Relaxed point defects in In2BeO4 (Pnma)

Each is one defect in a periodic cell, named by the atoms that it adds and removes. Nearby atoms may have rearranged, and its site needn't be the most stable one. Unless it was free, the lattice is the bulk crystal's, which may come from another functional.

In in place of one O atom (Be16In33O63, charge +1), loosely relaxed in r2SCAN:
112
Lattice="0 -6.2327 -9.625 0 6.2327 -9.625 10.5944 -6.2327 0" pbc="T T T"
In 0.015 -0.017 -19.224
In 5.308 -3.082 -16.878
In 8.196 -4.672 -16.789
In 2.057 -2.39 -16.572
O 8.829 -6.451 -15.769
O 6.273 -4.651 -15.706
O 0.371 -1.634 -15.631
O 3.694 -0.071 -15.583
O 1.001 1.581 -15.633
O 5.866 -1.555 -15.48
O 3.678 -2.964 -15.41
Be 4.324 -1.504 -14.794
In 10.535 -6.209 -14.44
In 2.931 -4.741 -14.399
In 10.58 -3.08 -14.382
In 7.681 -1.548 -14.378
Be 6.305 -4.653 -14.126
O 7.012 -5.963 -13.363
O 4.758 -4.655 -13.369
O 7.036 -3.334 -13.371
O 9.492 -7.747 -13.281
O 4.285 -1.513 -13.219
O 1.715 0.248 -13.194
O 10.038 -4.664 -13.084
O 1.675 -3.38 -13.126
O 1.726 2.887 -13.116
Be 0.983 -4.712 -12.35
Be 1.008 1.542 -12.384
In 2.341 -1.546 -12.155
In 5.331 -3.071 -12.069
In 5.298 0.017 -12.063
In 5.31 -6.209 -12.031
In 8.218 -4.664 -11.985
Be 9.509 -7.762 -11.729
Be 9.586 -1.537 -11.688
O 0.51 -1.563 -11.083
O 8.818 -9.105 -10.974
O 8.838 -6.46 -10.955
O 8.864 -2.865 -10.956
O 0.558 4.667 -10.958
O 6.308 -4.63 -10.9
O 8.888 -0.227 -10.898
O 6.276 1.557 -10.878
O 0.953 -4.689 -10.771
O 3.58 -2.809 -10.785
O 3.568 -0.237 -10.772
O 0.982 1.516 -10.824
O 5.877 -7.775 -10.709
O 3.588 -6.462 -10.737
O 5.852 -1.528 -10.692
O 3.598 3.357 -10.699
Be 4.346 -7.767 -9.968
Be 4.299 -1.517 -9.978
In 2.984 -4.492 -9.774
In 2.948 1.502 -9.763
In 10.534 -9.339 -9.728
In 10.578 -6.277 -9.682
In 10.557 -3.171 -9.661
In 7.65 -7.779 -9.574
In 7.664 -1.535 -9.57
Be 6.368 -4.62 -9.32
Be 6.3 1.561 -9.302
O 7.116 -5.942 -8.58
O 4.848 -4.635 -8.594
O 4.729 1.58 -8.587
O 7.032 -9.588 -8.548
O 9.566 -7.821 -8.495
O 7.069 -3.308 -8.546
O 7.014 0.248 -8.539
O 4.463 -7.684 -8.398
O 9.636 -1.578 -8.449
O 4.311 -1.539 -8.394
O 1.671 0.089 -8.36
O 1.668 2.551 -8.446
O 10.075 -10.909 -8.258
O 10.013 -4.746 -8.296
O 1.576 -3.184 -8.321
In 2.536 -6.327 -7.877
Be 0.949 1.348 -7.61
Be 0.761 -4.186 -7.448
In 2.383 -1.534 -7.255
In 5.499 -6.202 -7.214
In 8.255 -4.653 -7.174
In 5.328 -3.089 -7.236
In 5.277 0.028 -7.228
Be 9.577 -7.8 -6.91
Be 9.508 -1.58 -6.856
O 0.543 -1.569 -6.157
O 8.892 -9.132 -6.134
O 8.869 -6.479 -6.138
O 6.351 -4.625 -6.06
O 8.778 -2.884 -6.113
O 1.009 1.617 -6.01
O 3.575 -2.862 -5.926
O 5.818 -1.531 -5.87
O 3.561 -0.221 -5.898
Be 4.281 -1.548 -5.145
In 2.958 -4.609 -4.841
In 7.6 -1.53 -4.756
In 0.003 0.001 -4.841
In 10.415 -3.152 -4.684
Be 6.338 -4.643 -4.484
O 4.771 -4.642 -3.769
O 7.031 -5.988 -3.726
O 7.037 -3.344 -3.712
O 9.595 -7.76 -3.643
O 4.297 -1.547 -3.566
O 1.696 0.21 -3.485
O 10.016 -4.746 -3.414
In 5.311 -3.096 -2.413
In 2.386 -1.566 -2.427
In 8.193 -4.697 -2.322

In in place of one O atom (Be16In33O63, charge +3), loosely relaxed in r2SCAN:
112
Lattice="0 -6.2327 -9.625 0 6.2327 -9.625 10.5944 -6.2327 0" pbc="T T T"
In 0.037 -0.01 -19.16
In 8.186 -4.714 -16.767
In 5.371 -3.132 -16.841
In 2.373 -2.024 -16.822
O 8.907 -6.481 -15.769
O 0.59 -1.581 -15.789
O 6.29 -4.696 -15.684
O 0.981 1.632 -15.652
O 3.646 -2.924 -15.46
O 5.84 -1.533 -15.49
O 3.526 -0.141 -15.547
Be 4.322 -1.553 -14.762
In 10.588 -6.234 -14.451
In 2.962 -4.736 -14.434
In 0 -3.129 -14.404
In 7.672 -1.534 -14.389
In 10.545 -3.06 -14.289
Be 6.33 -4.689 -14.111
O 7.053 -5.996 -13.357
O 7.065 -3.352 -13.382
O 9.602 -7.777 -13.317
O 4.779 -4.672 -13.347
O 4.324 -1.511 -13.205
O 1.733 0.269 -13.17
O 10.061 -4.696 -13.077
O 1.751 -3.38 -13.111
O 1.702 2.891 -13.073
Be 1.002 -4.718 -12.384
Be 1.003 1.535 -12.341
In 5.383 -3.06 -12.088
In 2.38 -1.519 -12.15
In 5.36 -6.263 -12.045
In 8.251 -4.678 -12.007
In 5.341 0.018 -12.022
Be 9.566 -7.764 -11.747
Be 9.595 -1.503 -11.661
O 0.557 -1.547 -11.055
O 8.862 -9.1 -10.997
O 8.858 -6.464 -10.946
O 6.295 -4.657 -10.884
O 8.855 -2.869 -10.945
O 8.921 -0.197 -10.877
O 6.326 1.56 -10.872
O 0.564 4.682 -10.942
O 1.034 -4.707 -10.771
O 3.621 -2.8 -10.8
O 0.993 1.523 -10.778
O 3.607 -6.471 -10.722
O 5.872 -1.544 -10.675
O 3.594 -0.229 -10.747
O 3.588 3.352 -10.705
O 5.851 -7.782 -10.628
In 3.049 -4.582 -10.071
Be 4.318 -1.517 -9.97
Be 4.299 -7.822 -9.928
In 10.578 -9.35 -9.773
In 10.563 -3.157 -9.655
In 2.956 1.515 -9.717
In 7.684 -7.826 -9.582
In 10.593 -6.269 -9.639
In 7.672 -1.535 -9.566
Be 6.681 -4.667 -9.405
Be 6.318 1.546 -9.295
O 7.024 -5.971 -8.57
O 4.753 1.554 -8.569
O 7.044 -9.598 -8.527
O 9.602 -7.838 -8.495
O 6.99 -3.379 -8.549
O 9.618 -1.576 -8.466
O 7.022 0.225 -8.522
O 4.301 -1.582 -8.386
O 1.701 2.717 -8.375
O 9.997 -10.813 -8.267
O 4.279 -7.828 -8.327
O 4.209 -4.733 -8.268
O 10.02 -4.717 -8.274
O 1.622 -3.302 -8.281
O 1.707 0.168 -8.326
In 2.289 -5.567 -7.556
Be 0.98 1.452 -7.568
In 5.37 -6.249 -7.253
Be 0.476 -3.867 -7.33
In 2.394 -1.517 -7.255
In 5.269 -3.146 -7.232
In 5.297 -0.022 -7.225
In 8.257 -4.67 -7.11
Be 9.571 -7.814 -6.906
Be 9.595 -1.584 -6.887
O 0.543 -1.658 -6.188
O 8.922 -9.166 -6.124
O 8.883 -6.503 -6.141
O 6.31 -4.683 -6.088
O 8.899 -2.887 -6.123
O 1.024 1.548 -5.976
O 3.549 -2.878 -5.881
O 5.845 -1.588 -5.873
O 3.591 -0.244 -5.891
Be 4.303 -1.567 -5.127
In 7.662 -1.571 -4.776
In 0.022 -0.008 -4.847
In 2.985 -4.563 -4.686
Be 6.341 -4.659 -4.489
O 7.048 -5.991 -3.728
O 4.808 -4.654 -3.738
O 7.051 -3.353 -3.729
O 9.585 -7.728 -3.626
O 4.319 -1.57 -3.54
O 1.73 0.203 -3.494
O 10.069 -4.699 -3.45
In 8.245 -4.692 -2.363
In 5.353 -3.103 -2.376
In 2.384 -1.567 -2.428

In in place of one O atom (Be16In33O63, charge +5), loosely relaxed in r2SCAN:
112
Lattice="0 -6.2327 -9.625 0 6.2327 -9.625 10.5944 -6.2327 0" pbc="T T T"
In 5.357 -3.147 -16.893
In 8.148 -4.814 -16.827
In 2.425 -1.857 -16.727
O 8.868 -6.524 -15.785
O 0.586 -1.53 -15.833
O 3.349 0.003 -15.773
O 6.285 -4.697 -15.704
O 0.873 1.595 -15.64
O 5.843 -1.559 -15.497
O 3.677 -2.957 -15.442
Be 4.491 -1.832 -14.666
In 10.555 -6.22 -14.471
In 2.949 -4.759 -14.415
In 0.028 -3.103 -14.409
In 7.643 -1.479 -14.335
Be 6.335 -4.697 -14.132
In 3.014 1.528 -14.09
O 7.067 -5.999 -13.387
O 7.074 -3.34 -13.43
O 9.613 -7.777 -13.321
O 4.781 -4.69 -13.336
O 4.358 -1.529 -13.185
O 10.065 -4.675 -13.084
O 1.765 -3.383 -13.082
O 1.69 0.223 -13.118
O 1.73 2.854 -13.038
Be 1.021 -4.706 -12.361
Be 0.947 1.521 -12.307
In 5.401 -6.32 -12.086
In 5.41 -3.092 -12.063
In 2.381 -1.538 -12.111
In 8.261 -4.695 -12.023
In 5.381 -0.007 -11.968
Be 9.576 -7.756 -11.744
Be 9.534 -1.582 -11.711
O 8.872 -9.098 -10.99
O 8.856 -6.462 -10.953
O 8.851 -2.905 -10.95
O 0.559 -1.538 -11.033
O 8.803 -0.26 -10.992
O 0.535 4.691 -10.977
O 6.282 -4.699 -10.896
O 6.344 1.555 -10.869
O 3.607 -2.801 -10.79
O 0.982 1.551 -10.754
O 3.607 -6.554 -10.742
O 1.084 -4.733 -10.711
O 3.596 -0.227 -10.737
O 3.598 3.328 -10.71
O 5.856 -7.799 -10.617
O 5.853 -1.587 -10.643
In 3.15 -4.663 -10.244
Be 4.303 -7.858 -9.929
Be 4.296 -1.523 -9.949
In 10.588 -9.343 -9.761
In 10.444 0.005 -9.719
In 2.941 1.549 -9.699
In 7.699 -7.833 -9.577
In 10.583 -6.232 -9.639
In 10.581 -3.128 -9.627
In 7.664 -1.587 -9.579
Be 6.684 -4.715 -9.417
Be 6.311 1.522 -9.304
O 7.002 -6.004 -8.555
O 7.035 -3.419 -8.573
O 4.752 1.536 -8.582
O 7.051 -9.622 -8.532
O 9.63 -7.79 -8.511
O 9.62 -1.548 -8.498
O 6.983 0.17 -8.546
O 9.972 -10.952 -8.398
O 4.269 -4.679 -8.431
O 4.257 -1.6 -8.356
O 4.239 -7.811 -8.326
O 1.717 0.288 -8.332
O 1.717 2.86 -8.321
O 10.033 -4.687 -8.247
O 1.387 -3.154 -8.117
Be 0.989 1.558 -7.543
In 5.315 -6.255 -7.259
In 5.383 -3.114 -7.272
In 2.344 -1.363 -7.25
In 2.601 -4.558 -7.207
Be 0.058 -3.87 -7.206
In 5.271 -0.023 -7.218
In 8.267 -4.721 -7.108
Be 9.669 -7.8 -6.929
Be 9.597 -1.592 -6.913
O 9.341 -9.39 -6.42
O 8.841 -6.603 -6.134
O 6.289 -4.704 -6.105
O 8.913 -2.915 -6.135
O 0.591 -1.496 -6.09
O 3.523 -3.049 -5.933
O 5.825 -1.61 -5.87
O 3.587 -0.294 -5.859
O 1.03 1.578 -5.944
Be 4.309 -1.608 -5.13
In 10.581 -6.198 -4.793
In 7.676 -1.593 -4.788
In 0.046 -3.042 -4.671
Be 6.344 -4.665 -4.498
O 9.558 -7.783 -3.667
O 7.052 -5.967 -3.727
O 4.855 -4.697 -3.703
O 7.043 -3.349 -3.742
O 4.313 -1.628 -3.556
O 1.735 0.211 -3.451
O 10.082 -4.674 -3.409
In 8.233 -4.649 -2.379
In 5.367 -3.121 -2.357
In 2.383 -1.587 -2.431

In in place of one O atom (Be16In33O63, charge +2, atomic moments summing to 0.8 μB), loosely relaxed in r2SCAN:
112
Lattice="0 -6.2327 -9.625 0 6.2327 -9.625 10.5944 -6.2327 0" pbc="T T T"
In 5.327 -3.092 -16.873
In 8.199 -4.669 -16.788
In 2.059 -2.498 -16.474
O 8.842 -6.451 -15.771
O 6.281 -4.659 -15.702
O 0.412 -1.596 -15.662
O 3.653 -0.11 -15.585
O 1 1.58 -15.629
O 5.871 -1.559 -15.475
O 3.713 -2.98 -15.389
Be 4.342 -1.516 -14.779
In 10.527 -6.192 -14.43
In 2.957 -4.771 -14.375
In 7.691 -1.543 -14.376
Be 6.315 -4.659 -14.122
O 7.017 -5.968 -13.356
O 4.769 -4.66 -13.354
O 7.043 -3.335 -13.372
O 9.502 -7.741 -13.287
O 4.294 -1.508 -13.216
O 1.71 0.252 -13.191
O 10.035 -4.651 -13.075
O 1.681 -3.376 -13.138
O 1.722 2.89 -13.117
Be 0.987 -4.708 -12.356
Be 1.004 1.552 -12.38
In 2.349 -1.534 -12.159
In 5.344 -3.06 -12.074
In 5.303 0.024 -12.063
In 5.316 -6.217 -12.022
In 8.213 -4.662 -11.983
Be 9.517 -7.764 -11.729
Be 9.576 -1.527 -11.697
O 0.521 -1.565 -11.079
O 8.835 -9.11 -10.974
O 8.839 -6.462 -10.956
O 8.847 -2.855 -10.96
O 0.55 4.677 -10.962
O 6.288 -4.632 -10.89
O 8.879 -0.219 -10.904
O 6.276 1.567 -10.881
O 0.992 -4.697 -10.764
O 3.586 -2.797 -10.799
O 3.57 -0.227 -10.773
O 0.985 1.526 -10.819
O 5.855 -7.774 -10.677
O 3.57 -6.443 -10.712
O 5.851 -1.522 -10.69
O 3.588 3.372 -10.701
Be 4.301 -1.507 -9.981
Be 4.324 -7.778 -9.95
In 2.993 -4.499 -9.844
In 2.954 1.513 -9.767
In 10.555 -9.339 -9.724
In 10.582 -6.268 -9.69
In 10.547 -3.166 -9.68
In 7.661 -7.784 -9.583
In 7.651 -1.539 -9.569
In 10.587 -0.016 -9.607
Be 6.337 -4.636 -9.319
Be 6.303 1.562 -9.306
O 7.083 -5.951 -8.579
O 4.75 -4.676 -8.57
O 4.73 1.582 -8.584
O 7.035 -9.583 -8.549
O 9.587 -7.82 -8.502
O 7.022 -3.324 -8.547
O 9.632 -1.579 -8.456
O 7.017 0.25 -8.538
O 1.675 2.61 -8.459
O 4.381 -7.704 -8.362
O 4.304 -1.543 -8.397
O 1.678 0.111 -8.361
O 10.08 -10.903 -8.262
O 10.017 -4.732 -8.3
O 1.651 -3.277 -8.338
In 2.548 -6.365 -7.851
Be 0.948 1.366 -7.627
Be 0.767 -4.213 -7.447
In 2.384 -1.543 -7.272
In 5.495 -6.22 -7.197
In 8.247 -4.645 -7.182
In 5.299 -3.098 -7.231
In 5.28 0.024 -7.229
Be 9.582 -7.795 -6.917
Be 9.509 -1.569 -6.87
O 0.552 -1.564 -6.173
O 8.896 -9.123 -6.14
O 8.88 -6.465 -6.149
O 6.34 -4.628 -6.068
O 8.804 -2.878 -6.12
O 1.038 1.665 -6.027
O 3.562 -2.866 -5.922
O 5.814 -1.538 -5.871
O 3.558 -0.229 -5.903
Be 4.276 -1.548 -5.142
In 10.581 -9.305 -4.76
In 2.953 -4.612 -4.831
In 7.599 -1.527 -4.763
In 0.007 0.011 -4.85
In 10.413 -3.134 -4.679
Be 6.334 -4.638 -4.488
O 4.769 -4.639 -3.774
O 9.601 -7.748 -3.651
O 7.031 -5.981 -3.734
O 7.035 -3.337 -3.716
O 4.291 -1.537 -3.558
O 1.695 0.21 -3.487
O 10.027 -4.739 -3.416
In 5.309 -3.091 -2.412
In 2.375 -1.57 -2.429
In 8.193 -4.691 -2.332

In in place of one O atom (Be16In33O63, charge +4, atomic moments summing to 0.6 μB), loosely relaxed in r2SCAN:
112
Lattice="0 -6.2327 -9.625 0 6.2327 -9.625 10.5944 -6.2327 0" pbc="T T T"
In 5.341 -3.141 -16.879
In 8.144 -4.806 -16.825
In 2.405 -1.812 -16.805
O 8.866 -6.519 -15.776
O 0.584 -1.528 -15.822
O 6.281 -4.7 -15.707
O 3.443 -0.052 -15.688
O 0.898 1.604 -15.607
O 3.639 -2.922 -15.475
O 5.842 -1.562 -15.485
Be 4.417 -1.739 -14.709
In 10.556 -6.214 -14.458
In 2.946 -4.738 -14.44
In 0.032 -3.096 -14.417
In 7.635 -1.477 -14.322
Be 6.337 -4.691 -14.135
O 7.068 -5.997 -13.387
O 4.782 -4.685 -13.361
O 7.079 -3.343 -13.426
O 9.611 -7.774 -13.315
O 4.342 -1.53 -13.195
O 10.066 -4.671 -13.068
O 1.762 -3.373 -13.099
O 1.71 0.242 -13.128
O 1.735 2.866 -13.036
Be 1.012 -4.694 -12.373
Be 0.974 1.521 -12.311
In 5.397 -6.308 -12.095
In 5.393 -3.089 -12.077
In 2.377 -1.533 -12.118
In 8.26 -4.688 -12.005
In 5.352 -0.002 -11.983
Be 9.58 -7.758 -11.738
Be 9.561 -1.549 -11.682
O 8.869 -9.096 -10.982
O 0.559 -1.546 -11.03
O 0.555 4.682 -10.967
O 8.865 -6.461 -10.949
O 6.287 -4.688 -10.904
O 8.859 -2.888 -10.945
O 8.868 -0.233 -10.935
O 6.333 1.551 -10.867
O 3.632 -6.543 -10.771
O 3.607 -2.823 -10.79
O 0.989 1.541 -10.753
O 1.056 -4.706 -10.748
O 5.859 -1.58 -10.662
O 3.589 -0.237 -10.735
O 3.604 3.331 -10.705
O 5.869 -7.795 -10.635
In 3.106 -4.68 -10.193
Be 4.299 -1.536 -9.955
Be 4.319 -7.845 -9.941
In 10.579 -9.347 -9.743
In 2.941 1.54 -9.694
In 7.696 -7.823 -9.574
In 10.58 -3.137 -9.628
In 7.67 -1.573 -9.578
In 0.001 -0.013 -9.629
In 10.555 -0.011 -9.635
Be 6.619 -4.695 -9.401
Be 6.305 1.527 -9.3
O 7.014 -5.991 -8.562
O 7.018 -3.401 -8.564
O 4.748 1.538 -8.578
O 7.041 -9.613 -8.526
O 9.618 -7.789 -8.501
O 9.618 -1.566 -8.484
O 6.979 0.179 -8.545
O 9.955 -10.941 -8.371
O 4.356 -4.69 -8.428
O 4.266 -1.594 -8.37
O 4.274 -7.803 -8.341
O 1.725 0.254 -8.315
O 1.718 2.837 -8.327
O 10.038 -4.697 -8.246
O 1.382 -3.175 -8.102
Be 0.999 1.537 -7.543
In 2.484 -4.853 -7.382
In 5.336 -3.132 -7.257
In 5.356 -6.258 -7.244
Be 0.077 -3.864 -7.183
In 2.354 -1.439 -7.24
In 5.266 -0.033 -7.226
In 8.263 -4.708 -7.12
Be 9.661 -7.807 -6.918
Be 9.596 -1.589 -6.903
O 9.343 -9.388 -6.399
O 8.829 -6.604 -6.129
O 6.316 -4.699 -6.088
O 8.911 -2.911 -6.129
O 0.585 -1.497 -6.08
O 3.495 -3.074 -5.996
O 5.819 -1.613 -5.869
O 3.583 -0.294 -5.866
O 1.024 1.574 -5.949
Be 4.313 -1.592 -5.135
In 10.578 -6.194 -4.8
In 7.671 -1.596 -4.785
In 2.999 -4.654 -4.559
In 0.037 -3.03 -4.647
Be 6.347 -4.659 -4.487
O 7.049 -5.967 -3.705
O 4.835 -4.685 -3.716
O 7.047 -3.35 -3.729
O 9.555 -7.762 -3.645
O 4.311 -1.628 -3.567
O 1.735 0.221 -3.462
O 10.072 -4.664 -3.428
In 8.243 -4.664 -2.353
In 5.361 -3.122 -2.363
In 2.389 -1.577 -2.435

In in place of one Be atom (Be15In33O64, charge +1), loosely relaxed in r2SCAN:
112
Lattice="0 -6.2327 -9.625 0 6.2327 -9.625 10.5944 -6.2327 0" pbc="T T T"
In 2.383 -1.653 -16.891
In 8.197 -4.675 -16.775
In 5.302 -3.114 -16.84
O 0.566 -1.485 -15.777
O 8.903 -6.43 -15.734
O 6.285 -4.674 -15.69
O 3.579 -2.877 -15.517
O 5.822 -1.536 -15.491
O 3.518 -0.198 -15.546
O 0.97 1.558 -15.174
Be 4.272 -1.534 -14.768
In 2.944 -4.675 -14.483
In 7.64 -1.541 -14.414
In 10.533 -6.281 -14.262
In 10.533 -3.067 -14.26
Be 6.326 -4.674 -14.114
O 7.044 -5.998 -13.363
O 4.765 -4.675 -13.399
O 7.044 -3.351 -13.363
O 9.538 -7.84 -13.279
O 4.306 -1.526 -13.192
O 1.724 -3.348 -13.14
O 1.728 0.233 -13.026
O 1.729 2.882 -13.026
O 10.035 -4.675 -12.949
Be 1.008 -4.676 -12.404
Be 1.017 1.557 -12.278
In 5.334 -6.256 -12.074
In 5.333 -3.093 -12.074
In 2.38 -1.561 -12.077
In 5.328 -0.005 -12.004
In 8.197 -4.674 -11.926
Be 9.522 -7.78 -11.704
Be 9.523 -1.567 -11.702
O 8.825 -9.104 -10.967
O 0.514 -1.523 -11.044
O 8.826 -0.245 -10.964
O 0.515 4.641 -11.042
O 8.84 -6.474 -10.915
O 6.267 -4.674 -10.886
O 8.84 -2.874 -10.915
O 6.314 1.557 -10.87
O 3.611 -6.487 -10.78
O 1.012 -4.677 -10.816
O 3.611 -2.865 -10.78
O 5.859 -7.783 -10.665
O 5.859 -1.566 -10.665
O 3.589 -0.237 -10.704
O 1.002 1.558 -10.713
O 3.589 3.351 -10.705
Be 4.303 -7.798 -9.957
Be 4.303 -1.554 -9.956
In 3.015 -4.677 -9.882
In 10.566 -9.326 -9.752
In 2.945 1.558 -9.675
In 10.581 -6.241 -9.615
In 10.582 -3.109 -9.615
In 7.654 -7.791 -9.54
In 7.654 -1.561 -9.54
Be 6.297 -4.675 -9.301
Be 6.317 1.558 -9.289
O 1.839 -6.228 -8.577
O 4.712 -4.676 -8.605
O 1.84 -3.117 -8.584
O 4.753 1.557 -8.569
O 7.02 -9.583 -8.518
O 9.618 -7.828 -8.477
O 7.003 -5.992 -8.528
O 7.003 -3.359 -8.527
O 9.618 -1.524 -8.475
O 7.021 0.233 -8.518
O 9.91 -10.906 -8.45
O 4.313 -7.801 -8.371
O 4.314 -1.55 -8.37
O 10.032 -4.675 -8.259
O 1.712 0.253 -8.307
O 1.712 2.864 -8.307
Be 0.999 1.558 -7.555
In 1.165 -4.668 -7.461
In 2.385 -1.463 -7.267
In 5.266 -6.223 -7.23
In 8.217 -4.675 -7.167
In 5.265 -3.13 -7.229
In 5.304 -0.004 -7.214
Be 9.605 -7.837 -6.888
Be 9.605 -1.513 -6.887
O 0.567 -1.633 -6.154
O 8.903 -9.152 -6.109
O 8.887 -6.495 -6.15
O 6.281 -4.675 -6.073
O 8.885 -2.855 -6.149
O 1.006 1.558 -5.971
O 3.516 -2.921 -5.921
O 5.821 -1.582 -5.865
O 3.579 -0.24 -5.892
Be 4.271 -1.583 -5.143
In 7.639 -1.576 -4.789
In 0.006 -0.002 -4.844
In 0.005 3.117 -4.842
In 2.976 -4.676 -4.694
Be 6.317 -4.675 -4.487
O 9.538 -7.74 -3.652
O 7.024 -5.994 -3.734
O 4.79 -4.675 -3.727
O 7.024 -3.357 -3.735
O 4.307 -1.59 -3.567
O 10.051 -4.676 -3.476
O 1.723 0.229 -3.516
In 2.379 -1.556 -2.452
In 8.228 -4.676 -2.383
In 5.329 -3.112 -2.38
In 10.566 -6.258 -0.122
